Relaxed structures from a DFT study of an O vacancy near the interface of SiO2 on Si0.75Ge0.25(110) strained to Si

They can include metastable forms and reference structures, such as a clean host or a free molecule. Learned potentials proposed many of the starting structures, and made any amorphous part.

A periodic cell (Ge24H6O72Si128, charge +1, net moment 1 μB), relaxed in HSE06:
230
Lattice="10.8886 0 0 0 11.5491 0 -0.1192 0.8476 31.2664" pbc="T T T"
Si 1.664 4.122 0.452
Si 2.939 6.174 0.532
Si 7.879 2.199 0.6
Si 7.919 6.044 0.626
Si 1.459 0.323 0.678
Si 2.937 2.136 0.715
Si 6.699 0.166 0.833
Si 1.429 7.915 0.751
Si 2.692 9.892 0.799
Si 6.602 4.135 0.875
Si 6.771 8.054 0.908
Si 8.16 9.91 0.889
Si 9.497 2.247 2.404
Si 0.092 4.138 2.378
Si 9.499 5.998 2.434
Si 10.871 0.335 2.538
Si 4.041 6.075 2.63
Ge -0.003 7.938 2.644
Si 4.088 2.167 2.732
Si 4.006 9.913 2.734
Si 9.579 9.938 2.698
Si 5.387 0.238 2.753
Ge 5.411 8.003 2.819
Ge 5.382 4.14 2.86
Si 8.177 2.218 4.439
Si 1.304 4.168 4.446
Si 8.219 6.036 4.483
Si 2.685 6.056 4.548
Si 1.242 0.291 4.55
Si 6.806 0.307 4.603
Ge 2.635 2.204 4.596
Si 1.312 7.94 4.645
Ge 8.186 9.912 4.636
Si 6.864 4.138 4.68
Si 6.845 7.94 4.688
Ge 2.642 9.914 4.658
Si 5.468 0.272 6.544
Si 10.855 0.256 6.514
Ge 9.473 2.183 6.464
Ge 0.001 4.156 6.467
Si 4.088 6.047 6.47
Si 9.509 6.09 6.456
Ge 4.081 2.219 6.566
Si 5.476 4.153 6.565
Si -0.021 7.984 6.57
Si 5.44 7.973 6.575
Si 4.095 9.909 6.569
Si 9.523 9.897 6.6
Ge 2.722 6.058 8.449
Ge 8.129 6.067 8.415
Ge 1.35 0.275 8.473
Si 6.796 0.277 8.479
Si 2.705 2.229 8.513
Si 8.129 2.2 8.456
Si 1.34 4.114 8.467
Si 6.777 4.109 8.499
Si 1.344 8.005 8.485
Si 6.751 8.012 8.53
Si 2.746 9.882 8.503
Si 8.146 9.906 8.504
Si 9.49 2.196 10.384
Si -0.01 4.092 10.399
Si 4.077 6.095 10.415
Ge 9.546 6.071 10.395
Si 0.018 8.031 10.433
Si 9.511 9.908 10.417
Si -0.037 11.827 10.437
Ge 5.405 11.825 10.436
Si 4.008 2.21 10.453
Ge 5.414 4.132 10.46
Si 5.431 7.993 10.486
Si 4.038 9.869 10.47
Si 8.13 2.202 12.312
Si 1.316 4.109 12.346
Ge 2.672 6.076 12.34
Si 2.672 2.195 12.382
Si 6.778 4.1 12.413
Ge 8.13 6.061 12.381
Si 1.305 8.033 12.406
Si 2.708 9.908 12.416
Ge 8.154 9.907 12.388
Si 1.342 11.811 12.356
Si 6.772 11.847 12.397
Si 6.737 8 12.451
Ge 9.515 2.228 14.246
Si 4.044 2.178 14.293
Si 5.414 4.078 14.326
Si 0.005 4.164 14.295
Ge 4.094 6.077 14.324
Si 9.526 6.074 14.303
Si -0.035 7.991 14.349
Ge 0.006 11.788 14.343
Si 5.41 11.837 14.317
Si 5.423 8.043 14.422
Si 4.028 9.929 14.389
Si 9.474 9.871 14.378
Si 2.762 2.174 16.25
Si 1.449 4.109 16.158
Ge 8.071 6.064 16.193
Ge 8.191 2.204 16.265
Si 6.731 4.101 16.258
Si 2.72 6.046 16.258
Si 8.061 9.916 16.26
Si 6.743 11.836 16.251
Si 1.333 11.857 16.336
Ge 1.294 7.983 16.358
Si 6.681 8.025 16.436
Si 2.693 9.937 16.366
Si 0.189 4.201 18.086
Si 9.512 5.942 18.051
Si 4.101 2.193 18.195
Si 9.656 2.341 18.177
Si 5.432 4.117 18.223
Si 4.022 5.998 18.199
Si 10.639 7.989 18.237
Si 9.372 9.979 18.179
Si 5.431 11.808 18.204
Si -0.064 11.82 18.261
Si 5.246 7.961 18.425
Si 3.976 9.99 18.369
O 8.579 5.517 19.348
H 3.177 2.185 19.367
O 8.624 2.767 19.392
O 1.036 4.335 19.514
O 3.078 5.994 19.544
O 6.4 11.742 19.538
O 6.374 4.109 19.584
O 8.462 10.085 19.56
O 0.83 11.6 19.627
O 3.098 10.281 19.75
Si 7.95 4.14 19.925
O 5.908 7.705 19.939
Si 1.896 5.364 20.429
Si 0.25 7.939 20.511
Si 7.379 10.863 20.463
Si 1.744 10.653 20.564
O 0.986 6.57 20.994
O 1.048 9.266 21
H 9.821 7.975 21.169
O 6.584 9.764 21.348
Si 6.019 8.254 21.448
O 8.253 4.152 21.49
O 8.069 11.882 21.511
O 2.518 4.607 21.706
O 1.93 11.448 21.956
O 4.605 8.32 22.267
O 3.069 2.143 22.425
O 6.961 7.3 22.384
O 4.966 3.994 22.587
Si 3.369 3.705 22.701
Si 8.726 4.638 22.928
Si 7.727 0.85 22.995
O 6.631 2.025 23.003
O 9.177 6.2 22.984
Si 2.095 1.037 23.075
O 9.978 3.769 23.444
Si 8.134 7.325 23.511
O 0.736 1.735 23.617
Si 6.112 3.427 23.593
O 9.081 1.305 23.713
O 8.49 8.913 23.707
O 7.383 4.399 23.828
Si 4.535 8.418 23.883
O 7.096 11.209 23.866
Si 10.23 2.334 24.143
O 2.954 3.952 24.263
O 5.941 8.967 24.444
O 3.366 9.383 24.411
O 2.777 11.912 24.382
O 4.291 6.949 24.532
Si 7.336 9.764 24.496
H 0.565 9.597 24.628
O 5.383 3.249 25.042
O 7.929 6.886 25.076
Si 2.538 10.53 25.174
O 0.978 10.136 25.303
Si 3.915 3.7 25.54
O 10.115 2.536 25.76
O 2.097 7.025 25.94
Si 3.683 6.643 26.015
O 7.689 9.976 26.059
O 9.199 4.921 26.328
Si 8.891 6.503 26.317
O 10.363 7.197 26.263
O 3.934 5.074 26.389
H 7.638 0.906 26.54
O 3.346 2.486 26.469
O 3.024 10.748 26.723
Si 9.511 3.467 26.938
Si 0.896 7.019 27.013
Si 7.138 11.171 26.999
O 5.517 11.235 27.052
O 8.122 2.958 27.608
O 8.134 6.981 27.651
O 1.357 1.179 27.796
Si 2.652 2.098 27.839
O 1.044 5.635 27.818
Si 4.17 10.884 27.808
O 1.115 8.191 28.093
O 10.565 3.513 28.172
O 7.522 10.825 28.534
O 3.829 0.991 28.642
O 9.865 11.97 28.619
O 2.279 3.433 28.651
O 9.726 9.368 28.735
Si 0.918 4.353 28.758
O 4.25 9.623 28.793
O 5.862 2.662 28.913
Si 7.304 3.439 28.914
O 6.957 5.009 28.859
Si 7.274 6.595 28.944
O 5.877 7.438 28.941
Si 0.53 12.06 29.022
Si 0.379 9.125 29.156
O 1.136 10.566 29.196
Si 8.976 10.728 29.183
Si 4.846 8.4 29.747
Si 4.861 1.809 29.826
O 8.163 3.07 30.243
O 0.71 4.792 30.291
O 8.174 6.899 30.264
O 0.697 1.311 30.409
O 3.691 7.475 30.428
O 3.883 2.701 30.709
O 0.402 8.542 30.652
O 5.647 12.292 30.709
O 8.949 10.811 30.779
O 5.659 9.172 30.887
H 3.507 10.765 30.917
H 5.451 5.025 31.061

A periodic cell (Ge24H6O72Si128), relaxed in HSE06:
230
Lattice="10.8886 0 0 0 11.5491 0 -0.1192 0.8476 31.2664" pbc="T T T"
Si 1.486 0.301 0.617
Si 1.464 4.062 0.575
Si 7.953 6.061 0.629
Si 1.464 7.878 0.631
Si 7.936 2.115 0.659
Si 2.829 5.986 0.713
Si 2.72 9.861 0.702
Si 2.883 2.188 0.783
Si 6.698 4.099 0.836
Si 6.658 7.997 0.781
Si 8.019 9.91 0.77
Si 6.596 0.2 0.864
Si 10.877 0.269 2.499
Si 9.484 2.168 2.477
Si 10.874 4.095 2.475
Si 9.476 6.007 2.466
Ge 0.005 7.929 2.553
Si 9.509 9.894 2.584
Si 4.005 6.024 2.732
Si 3.965 9.889 2.698
Si 5.32 0.23 2.792
Si 4.032 2.168 2.792
Ge 5.398 4.106 2.804
Ge 5.369 7.977 2.762
Si 1.219 0.247 4.537
Si 8.143 2.172 4.472
Si 1.266 4.145 4.496
Si 8.186 6.031 4.491
Si 6.769 0.269 4.616
Ge 2.592 2.182 4.645
Si 2.651 6.029 4.618
Si 1.281 7.925 4.604
Si 6.805 7.93 4.646
Ge 2.628 9.882 4.642
Ge 8.173 9.884 4.584
Si 6.847 4.114 4.659
Si 10.838 0.229 6.506
Ge 9.453 2.155 6.482
Ge 10.852 4.14 6.5
Si 4.071 6.031 6.508
Si 9.482 6.08 6.461
Si 10.85 7.968 6.546
Si 5.448 0.242 6.559
Ge 4.065 2.194 6.587
Si 5.46 4.132 6.553
Si 5.424 7.959 6.556
Si 4.072 9.884 6.563
Si 9.499 9.875 6.569
Ge 8.114 6.056 8.42
Ge 1.337 0.258 8.466
Si 6.784 0.257 8.486
Si 2.693 2.214 8.53
Si 8.117 2.181 8.47
Si 1.326 4.1 8.482
Si 6.766 4.093 8.489
Ge 2.71 6.044 8.477
Si 1.329 7.99 8.471
Si 6.739 8.001 8.513
Si 2.732 9.865 8.5
Si 8.139 9.89 8.49
Si 9.485 2.185 10.392
Si -0.015 4.082 10.412
Si 4.074 6.086 10.43
Ge 9.541 6.061 10.395
Si 0.016 8.02 10.428
Si 9.51 9.898 10.406
Si -0.038 11.818 10.436
Ge 5.4 11.812 10.442
Si 4.005 2.2 10.463
Ge 5.412 4.122 10.458
Si 5.427 7.987 10.472
Si 4.031 9.858 10.467
Si 8.134 2.196 12.32
Si 2.679 2.191 12.393
Si 1.321 4.105 12.352
Si 6.783 4.096 12.411
Ge 2.678 6.071 12.356
Ge 8.136 6.057 12.384
Si 1.308 8.027 12.404
Si 6.744 7.997 12.429
Si 2.71 9.903 12.417
Ge 8.164 9.903 12.384
Si 1.347 11.807 12.355
Si 6.776 11.839 12.397
Ge 9.53 2.226 14.248
Si 4.062 2.181 14.298
Si 5.432 4.081 14.332
Si 0.017 4.164 14.3
Ge 4.107 6.078 14.335
Si 9.537 6.073 14.305
Ge 0.024 11.788 14.349
Si 5.424 11.835 14.319
Si -0.022 7.989 14.353
Si 5.435 8.047 14.392
Si 4.036 9.93 14.388
Si 9.492 9.873 14.374
Si 1.467 4.116 16.159
Ge 8.094 6.073 16.201
Si 6.768 11.841 16.245
Si 2.786 2.184 16.255
Ge 8.22 2.207 16.273
Si 6.758 4.104 16.262
Si 2.739 6.05 16.273
Si 8.095 9.927 16.265
Si 1.365 11.864 16.338
Ge 1.308 7.986 16.367
Si 6.704 8.039 16.386
Si 2.714 9.934 16.374
Si 0.213 4.225 18.088
Si 9.534 5.964 18.064
Si 4.128 2.199 18.198
Si 9.693 2.352 18.183
Si 5.467 4.12 18.231
Si 4.059 6 18.205
Si 9.426 10.005 18.181
Si 5.452 11.81 18.189
Si 10.674 8.004 18.267
Si -0.007 11.84 18.275
Si 5.3 7.966 18.362
Si 4.005 9.992 18.375
H 3.208 2.189 19.373
O 8.652 2.772 19.388
O 8.611 5.519 19.359
O 1.066 4.378 19.507
O 6.42 11.739 19.516
O 6.408 4.113 19.591
O 3.146 5.985 19.57
O 8.539 10.157 19.565
O 0.885 11.63 19.643
O 6.123 7.708 19.787
O 3.148 10.31 19.76
Si 7.984 4.143 19.939
Si 1.947 5.37 20.446
Si 0.322 7.972 20.544
Si 7.421 10.901 20.456
Si 1.809 10.703 20.601
O 1.07 6.603 21.009
O 1.105 9.312 21.017
H 9.896 7.994 21.208
Si 6.161 8.206 21.317
O 6.666 9.743 21.299
O 8.302 4.145 21.497
O 8.051 11.973 21.484
O 2.531 4.555 21.7
O 4.7 8.177 22.028
O 2.027 11.526 21.967
O 7.068 7.244 22.268
O 4.987 4.038 22.614
O 3.126 2.177 22.669
Si 3.39 3.765 22.791
Si 8.773 4.618 22.946
Si 7.717 0.891 22.994
O 9.243 6.175 23.017
O 6.617 2.06 23.081
Si 2.143 1.016 23.203
O 10.017 3.735 23.448
Si 8.164 7.298 23.474
Si 6.113 3.48 23.649
Si 4.527 8.387 23.621
O 8.494 8.889 23.628
O 9.077 1.306 23.726
O 0.752 1.688 23.687
O 7.072 11.194 23.748
O 7.42 4.415 23.829
O 3.285 9.361 23.885
Si 10.246 2.306 24.178
O 2.991 4.191 24.309
O 5.902 8.979 24.252
O 4.207 6.996 24.386
Si 7.324 9.756 24.376
O 2.774 11.817 24.501
H 0.561 9.206 24.893
O 7.851 6.882 25.028
O 0.953 10.072 24.988
Si 2.553 10.288 24.992
O 5.377 3.399 25.1
Si 3.931 3.94 25.613
O 10.121 2.544 25.781
Si 3.632 6.854 25.908
O 1.991 6.952 25.875
O 7.727 9.992 25.918
O 10.277 7.12 26.138
O 9.018 4.864 26.324
Si 8.793 6.462 26.28
O 4.054 5.357 26.407
O 3.221 9.963 26.445
O 3.262 2.809 26.541
H 5.998 11.778 26.562
Si 9.449 3.436 26.95
Si 0.789 7.048 26.947
Si 6.679 10.564 27.023
Si 4.126 8.805 27.17
O 5.634 9.365 27.266
O 8.145 2.747 27.636
O 8.101 7.012 27.63
O 1.39 1.35 27.801
O 0.983 8.369 27.837
Si 2.651 2.346 27.951
O 0.862 5.826 27.974
O 10.47 3.626 28.192
O 7.469 10.894 28.39
O 9.87 12.045 28.546
O 2.153 3.67 28.743
O 3.779 8.499 28.739
O 9.677 9.455 28.719
O 3.759 1.551 28.824
Si 0.767 4.491 28.851
Si 7.504 3.299 29.02
O 7.55 4.894 28.972
Si 7.458 6.485 29.009
Si 0.356 9.216 29.04
Si 0.544 12.147 28.953
O 5.954 2.879 29.116
O 5.903 6.928 29.106
O 1.119 10.641 29.109
Si 8.915 10.839 29.066
Si 4.746 7.795 29.837
Si 4.802 2.102 29.924
O 8.325 2.816 30.342
O 8.316 6.994 30.296
O 0.661 1.329 30.394
O 0.505 4.843 30.407
O 0.501 8.525 30.491
O 3.8 6.841 30.735
O 8.794 10.935 30.668
O 5.493 0.927 30.79
O 5.484 8.895 30.768
H 3.565 10.716 30.844
O 3.979 3.067 30.926
H 5.611 4.968 30.983

A periodic cell (Ge48H12O145Si256, charge +2), relaxed in HSE06:
461
Lattice="10.8886 11.5491 0 -10.8886 11.5491 0 -0.1192 0.8476 31.2664" pbc="T T T"
Si 1.596 4.147 0.494
Si 2.936 6.158 0.53
Si 1.57 15.596 0.522
Si -2.968 6.016 0.615
Si -9.36 11.859 0.649
Si 7.894 13.683 0.636
Si -2.984 13.757 0.618
Si -2.943 17.617 0.644
Si 1.416 7.888 0.653
Si -8.134 9.866 0.746
Si 1.412 11.828 0.66
Si 2.887 13.636 0.734
Si 2.872 17.565 0.705
Si 1.486 19.434 0.72
Si -4.194 8.001 0.844
Si -2.822 9.889 0.785
Si 2.666 9.867 0.777
Si -4.225 11.758 0.805
Si -7.967 13.759 0.772
Si 6.772 8.055 0.921
Si 8.169 9.903 0.901
Si 6.68 11.682 0.873
Si 6.625 15.635 0.863
Si -4.252 15.704 0.865
Si -1.37 2.209 2.421
Si 0.056 4.14 2.409
Si -1.422 5.992 2.446
Si -1.42 13.767 2.447
Si 0.04 15.647 2.428
Si 0.033 0.316 2.521
Si -0.064 11.843 2.523
Si -1.377 17.555 2.45
Si 4.039 6.061 2.627
Ge -0.033 7.934 2.562
Si -1.388 9.908 2.619
Ge 0.034 19.481 2.619
Si -6.867 9.896 2.715
Si 3.975 9.887 2.726
Si 4.063 13.689 2.739
Si 4.033 17.576 2.733
Si -1.282 21.477 2.697
Ge -5.484 7.969 2.812
Ge 5.4 7.995 2.822
Si -5.504 11.789 2.756
Si 5.356 11.758 2.773
Si -6.82 13.715 2.782
Ge -5.502 15.68 2.841
Ge 5.39 15.646 2.85
Si 8.183 13.739 4.444
Si 1.295 4.16 4.461
Si -2.689 6.024 4.493
Si 2.672 6.052 4.537
Si 1.216 11.812 4.534
Si -2.735 13.75 4.464
Si 1.291 15.696 4.473
Si -2.671 17.584 4.489
Si 1.283 7.93 4.591
Ge -8.228 9.901 4.647
Ge -2.717 9.895 4.61
Ge 8.198 9.902 4.632
Si -9.632 11.824 4.555
Si -4.1 11.839 4.611
Si 6.801 11.835 4.607
Ge -8.259 13.749 4.64
Ge 2.613 13.727 4.603
Si 2.673 17.58 4.618
Si 1.321 19.482 4.644
Si -4.059 7.927 4.686
Si 6.843 7.938 4.689
Ge 2.623 9.894 4.653
Si -4.03 15.687 4.673
Si 6.865 15.658 4.677
Si -0.027 0.24 6.515
Ge -1.411 2.164 6.468
Ge -0.006 4.147 6.477
Si 4.079 6.046 6.464
Si -1.388 6.077 6.458
Si -0.029 7.971 6.539
Si -0.044 11.791 6.508
Si 5.464 11.805 6.548
Ge -1.425 13.718 6.476
Ge -0.013 15.692 6.487
Si -1.38 17.635 6.463
Si 4.088 17.58 6.512
Si -5.455 7.963 6.577
Si 5.438 7.968 6.575
Si -6.796 9.897 6.572
Si -1.374 9.883 6.576
Si 4.087 9.896 6.563
Si -5.426 11.809 6.555
Ge 4.073 13.748 6.565
Ge -6.803 13.762 6.591
Si -5.417 15.703 6.561
Si 5.473 15.681 6.563
Si -0.018 19.526 6.568
Si -1.365 21.437 6.605
Ge -2.764 6.059 8.416
Ge 2.721 6.055 8.448
Ge -2.757 17.615 8.423
Si 1.341 4.109 8.471
Si -4.137 8.006 8.524
Si 1.339 7.999 8.463
Si 6.751 8.008 8.532
Si -8.144 9.875 8.505
Si -2.741 9.898 8.491
Si 2.742 9.874 8.498
Si 8.146 9.9 8.509
Ge -9.536 11.818 8.477
Si -4.092 11.817 8.483
Ge 1.347 11.816 8.466
Si 6.794 11.817 8.483
Si -2.764 13.743 8.465
Si 8.132 13.738 8.459
Si -8.181 13.774 8.53
Si 2.703 13.769 8.516
Si 6.778 15.646 8.496
Si -4.112 15.658 8.495
Si 1.337 15.656 8.479
Ge 2.719 17.599 8.478
Si 1.344 19.548 8.49
Si -1.395 2.192 10.386
Si -0.006 4.089 10.403
Ge -1.339 6.066 10.391
Si 4.079 6.093 10.415
Si 0.022 8.026 10.42
Si -1.373 9.905 10.405
Si -10.921 11.825 10.441
Ge -5.48 11.819 10.439
Si -0.034 11.825 10.432
Ge 5.406 11.819 10.44
Si -1.398 13.743 10.388
Si -0.009 15.638 10.411
Ge -1.338 17.619 10.403
Si 4.081 17.64 10.431
Si 0.022 19.579 10.441
Si -1.376 21.456 10.424
Si -5.455 7.99 10.477
Si 5.433 7.99 10.488
Si -6.849 9.866 10.471
Si 4.038 9.864 10.466
Si -6.874 13.757 10.464
Si 4.01 13.755 10.454
Ge -5.47 15.681 10.458
Ge 5.417 15.676 10.459
Si 1.324 4.109 12.348
Ge 2.681 6.075 12.345
Si 1.35 11.812 12.349
Si -2.753 13.754 12.314
Si 8.133 13.751 12.311
Ge -2.751 6.061 12.377
Si -4.141 8.001 12.43
Si 1.312 8.03 12.395
Si -8.176 9.911 12.418
Ge -2.724 9.909 12.378
Si 2.712 9.908 12.413
Ge 8.159 9.909 12.397
Si -9.54 11.813 12.359
Si -4.108 11.847 12.396
Si 6.775 11.847 12.402
Si -8.207 13.745 12.392
Si 2.678 13.746 12.386
Si -4.103 15.654 12.41
Si 1.321 15.661 12.355
Si 6.783 15.651 12.411
Ge -2.75 17.614 12.393
Ge 2.677 17.626 12.352
Si 1.311 19.584 12.415
Si 6.743 8.001 12.454
Ge -1.366 2.227 14.242
Ge -1.357 13.783 14.241
Si 0.012 4.163 14.294
Si -1.354 6.074 14.3
Ge 4.106 6.079 14.333
Si -0.026 7.99 14.339
Si -5.463 11.842 14.318
Ge 0.021 11.795 14.337
Si 5.417 11.841 14.326
Si -6.827 13.735 14.298
Si 4.053 13.734 14.296
Si -5.456 15.636 14.328
Si 5.421 15.634 14.324
Si 0.016 15.721 14.308
Si -1.353 17.631 14.319
Ge 4.099 17.63 14.331
Ge 0.015 23.339 14.346
Si -5.461 8.048 14.386
Si 5.433 8.048 14.426
Si -6.851 9.936 14.386
Si -1.396 9.876 14.363
Si 4.036 9.932 14.386
Si -0.026 19.546 14.363
Si -1.408 21.423 14.387
Si 1.458 4.109 16.157
Ge -2.81 6.068 16.188
Si -2.807 9.924 16.242
Si -4.112 11.851 16.239
Si 1.458 15.671 16.176
Ge -2.793 17.636 16.223
Si 2.724 6.046 16.267
Ge 1.307 7.986 16.349
Si 8.077 9.926 16.28
Si 6.752 11.84 16.261
Si -9.536 11.862 16.332
Si 1.354 11.871 16.327
Si -8.112 13.729 16.251
Si 2.777 13.739 16.255
Ge -2.665 13.768 16.266
Ge 8.197 13.758 16.258
Si -4.125 15.662 16.253
Si 6.738 15.653 16.255
Si 2.727 17.606 16.27
Si -4.192 8.036 16.376
Si 6.688 8.036 16.444
Si -8.18 9.94 16.368
Si 2.703 9.944 16.361
Ge 1.3 19.542 16.379
Si -1.372 5.949 18.048
Si 0.19 4.206 18.076
Si 0.207 15.794 18.113
Si -1.359 17.529 18.095
Si -1.226 2.346 18.165
Si 4.035 5.983 18.202
Si -0.237 7.992 18.225
Si -1.483 9.994 18.153
Si -5.423 11.812 18.183
Si -0.04 11.84 18.247
Si 5.444 11.813 18.219
Si -6.76 13.742 18.186
Si 4.115 13.749 18.203
Si -1.202 13.915 18.183
Si -5.433 15.666 18.203
Si 5.447 15.673 18.224
Si 4.045 17.557 18.198
Si -1.483 21.557 18.193
Si -5.597 7.967 18.348
Si -0.216 19.576 18.292
Si -0.029 23.397 18.262
Si 5.236 7.963 18.419
Si -6.88 10.004 18.359
Si 3.979 9.997 18.367
O -2.279 5.507 19.358
H -7.666 13.738 19.375
H 3.188 13.746 19.374
O -2.247 14.323 19.395
O 8.627 14.305 19.382
O -2.289 17.074 19.39
O 1.031 4.34 19.52
O -2.366 10.117 19.547
O -4.466 11.736 19.526
O 1.04 15.976 19.545
O 3.142 5.915 19.594
O 8.506 10.127 19.579
O 0.837 11.612 19.626
O -10.011 11.679 19.63
O 6.408 11.74 19.558
O -4.506 15.664 19.576
O 6.39 15.668 19.586
O 3.138 17.56 19.569
O 3.097 10.278 19.749
O -7.736 10.353 19.743
O -4.777 7.694 19.775
Si -2.922 4.133 19.924
O 5.888 7.703 19.939
Si -2.932 15.689 19.928
Si 1.896 5.358 20.426
Si -3.475 10.86 20.442
Si 0.257 7.943 20.498
Si 7.402 10.873 20.479
Si 1.929 16.986 20.455
Si 1.744 10.658 20.559
Si -9.063 10.775 20.576
Si 0.332 19.609 20.569
O 1.031 6.59 20.993
O 1.037 9.275 20.998
O 1.08 18.235 21.025
O 1.119 20.952 21.052
H -1.056 7.943 21.169
Si -4.765 8.189 21.303
O -4.242 9.72 21.298
O 6.626 9.745 21.343
H -0.972 19.635 21.258
Si 5.999 8.267 21.438
O -2.613 4.123 21.487
O -2.82 11.894 21.502
O -2.684 15.668 21.506
O 8.058 11.877 21.562
O 2.502 16.207 21.742
O 2.451 4.583 21.758
O -8.79 11.683 21.898
O -6.24 8.182 21.988
O 1.93 11.438 21.96
O 4.568 8.43 22.225
O -3.873 7.221 22.273
O 2.989 13.722 22.419
O -4.025 18.818 22.406
O 4.932 15.524 22.599
O -5.947 15.615 22.65
Si 3.331 15.272 22.722
Si -7.534 15.386 22.807
Si -2.168 4.588 22.94
Si -2.179 16.166 22.929
O -1.698 6.144 23.027
Si -3.217 12.382 22.98
Si 7.654 12.357 23.043
O -4.343 13.548 22.966
O 6.558 13.531 23.017
O -7.838 13.842 23.023
O -1.774 17.737 22.965
Si 2.054 12.59 23.072
Si -8.826 12.558 23.248
O -0.921 15.309 23.443
O -0.934 3.698 23.468
Si -2.778 7.272 23.476
Si -2.83 18.839 23.518
Si -6.423 8.302 23.588
O 0.659 13.221 23.607
Si 6.076 14.949 23.6
Si -4.783 14.951 23.589
O 0.642 1.637 23.677
O -2.458 8.866 23.655
O -2.494 20.424 23.723
O -3.525 4.352 23.812
Si 4.449 8.467 23.835
O -3.867 11.168 23.788
O 8.968 12.821 23.83
O -1.909 12.886 23.751
O 6.987 11.151 23.871
O -3.511 15.897 23.852
O -7.667 9.245 23.951
Si -0.732 2.272 24.206
O -5.057 8.909 24.225
Si -0.706 13.868 24.154
O 4.156 18.383 24.224
O 4.122 6.936 24.316
O 2.926 15.49 24.291
O 3.054 4.487 24.41
O 3.275 9.383 24.415
Si -3.659 9.704 24.394
O 2.753 11.933 24.383
O 5.846 8.9 24.494
Si 7.246 9.718 24.523
O -8.261 11.711 24.496
H 0.441 9.849 24.607
H 0.392 20.622 24.797
O 0.777 21.498 24.797
O -3.072 6.846 25.035
Si -8.522 10.176 24.957
O -5.529 14.761 25.045
O 5.366 14.798 25.058
O -3.017 18.375 25.076
Si 2.497 10.566 25.195
Si 3.231 6.039 25.255
O 0.937 10.188 25.352
Si 3.914 15.29 25.56
O 1.907 6.76 25.734
Si -6.869 15.28 25.713
O -0.782 2.525 25.812
O -0.785 14.085 25.766
Si 3.641 18.212 25.752
O 2.047 18.512 25.841
O -3.296 9.904 25.953
O 7.613 9.922 26.078
O -0.647 7.157 26.171
O -0.534 18.685 26.167
O -1.823 4.869 26.317
Si -2.119 6.457 26.284
O 3.98 16.724 26.307
Si -2.024 18.034 26.311
O 4.038 5.206 26.409
O -1.747 16.448 26.37
O -8.044 9.926 26.487
H 7.638 12.401 26.488
O 3.353 14.111 26.533
O -7.671 14.157 26.47
O -6.482 7.79 26.606
H -4.155 12.232 26.578
O 3.027 10.752 26.726
Si 0.776 6.999 26.905
Si -1.449 3.441 26.965
Si -4.115 10.834 27.008
Si 7.127 11.151 27.016
Si -1.395 14.992 26.962
Si 0.876 18.509 26.95
O -5.604 10.266 27.132
O 5.509 11.249 27.105
Si -6.812 9.231 27.271
O -2.823 6.948 27.641
O -2.76 14.447 27.643
O 8.092 14.37 27.617
O -2.712 18.615 27.641
O 1.123 8.269 27.829
Si 4.153 10.883 27.838
O -9.512 12.783 27.791
O 1.334 12.763 27.777
O 1.042 17.153 27.794
O 0.879 5.731 27.863
Si 2.637 13.668 27.876
Si -8.26 13.768 27.944
O 1.056 19.709 27.999
O -0.44 3.584 28.222
O -0.332 15.058 28.187
O -3.414 10.713 28.458
O 7.554 10.834 28.541
O 2.164 3.599 28.636
O -1.147 9.341 28.647
O -1.059 11.938 28.561
O 9.908 11.961 28.616
O 3.797 12.527 28.668
O 2.258 14.983 28.714
Si 0.79 4.439 28.806
O -7.035 8.898 28.838
O 4.237 9.594 28.791
O -7.127 13.022 28.807
Si 0.899 15.906 28.787
O -1.15 20.911 28.763
O -3.773 4.887 28.897
O 5.901 7.438 28.933
O -3.745 16.611 28.851
Si -3.557 6.477 28.991
Si 0.414 9.12 29.006
Si -10.302 12.046 28.994
Si 0.491 12.052 28.976
O 5.845 14.171 28.955
O -4.977 14.397 29.029
Si 7.332 14.855 28.957
Si -3.497 15.025 28.969
Si -3.549 18.205 28.95
O -5.011 7.162 29.091
O 1.141 10.571 29.093
Si -1.953 10.678 29.086
Si 0.409 20.654 29.117
O 1.163 22.09 29.135
Si 9.01 10.737 29.195
Si 4.858 8.379 29.754
Si -6.154 8.002 29.864
Si 4.836 13.329 29.868
Si -6.079 13.61 29.894
O 0.603 4.85 30.348
O -2.622 6.839 30.273
O 8.177 14.45 30.278
O -2.617 14.652 30.285
O 0.676 16.362 30.312
O -2.68 18.541 30.282
O 3.707 7.442 30.427
O -10.149 12.831 30.396
O 0.649 12.811 30.388
O 0.517 8.476 30.475
O 0.502 20.038 30.597
O -2.006 10.749 30.689
O 5.622 12.263 30.748
O -5.348 12.458 30.747
O 3.851 14.223 30.737
O 3.753 18.537 30.654
O 8.954 10.828 30.79
O -5.409 8.999 30.884
O 5.662 9.161 30.891
H -7.325 10.734 30.86
H 3.493 10.768 30.906
O -6.897 14.586 30.88
H 5.491 16.467 31.04
H -5.362 16.642 31.023
